Relaxed surfaces of K2CuAs (Cmcm)

Miller indices refer to the conventional cell with roughly a = 10.1 Å, b = 7.6 Å, c = 6.0 Å. A slab's termination, or an adsorbate's site, needn't be the most stable one. Unless it was free, the lattice is the bulk crystal's, which may come from another functional.

A (100) slab (6 As, 6 Cu and 12 K atoms), relaxed in r2SCAN:
24
Lattice="5.8501 0 0 0 7.5647 0 0 0 28.964" pbc="T T F"
K 4.388 1.495 7.798
K 1.463 6.07 7.798
As 1.463 1.972 9.457
As 4.388 5.593 9.457
Cu 0 3.782 9.552
Cu 2.925 3.782 9.552
K 4.388 1.068 11.169
K 1.463 6.497 11.169
K 1.463 2.677 12.792
K 4.388 4.888 12.792
Cu 0 0 14.482
Cu 2.925 0 14.482
As 4.388 1.806 14.482
As 1.463 5.759 14.482
K 1.463 2.677 16.172
K 4.388 4.888 16.172
K 4.388 1.068 17.795
K 1.463 6.497 17.795
Cu 0 3.782 19.412
Cu 2.925 3.782 19.412
As 1.463 1.972 19.507
As 4.388 5.593 19.507
K 4.388 1.495 21.166
K 1.463 6.07 21.166

A (110) slab (6 As, 6 Cu and 12 K atoms), relaxed in r2SCAN:
24
Lattice="5.8501 0 0 0 6.2805 0 0 0 33.4253" pbc="T T F"
K 4.388 1.802 8.16
As 4.388 4.75 9.366
K 1.463 6.113 9.539
Cu 2.949 3.498 10.704
Cu 5.826 3.498 10.704
K 4.388 0.57 11.896
As 1.463 2.328 12.055
K 1.463 5.421 13.531
K 4.388 3.233 13.841
As 4.388 0.004 15.29
K 1.463 1.831 15.585
Cu 0 5.174 16.713
Cu 2.925 5.174 16.713
K 4.388 2.237 17.84
As 1.463 4.065 18.135
K 1.463 0.835 19.584
K 4.388 4.928 19.894
As 4.388 1.74 21.371
K 1.463 3.499 21.53
Cu 0.024 0.57 22.722
Cu 2.901 0.57 22.722
K 4.388 4.236 23.886
As 1.463 5.599 24.059
K 1.463 2.266 25.265
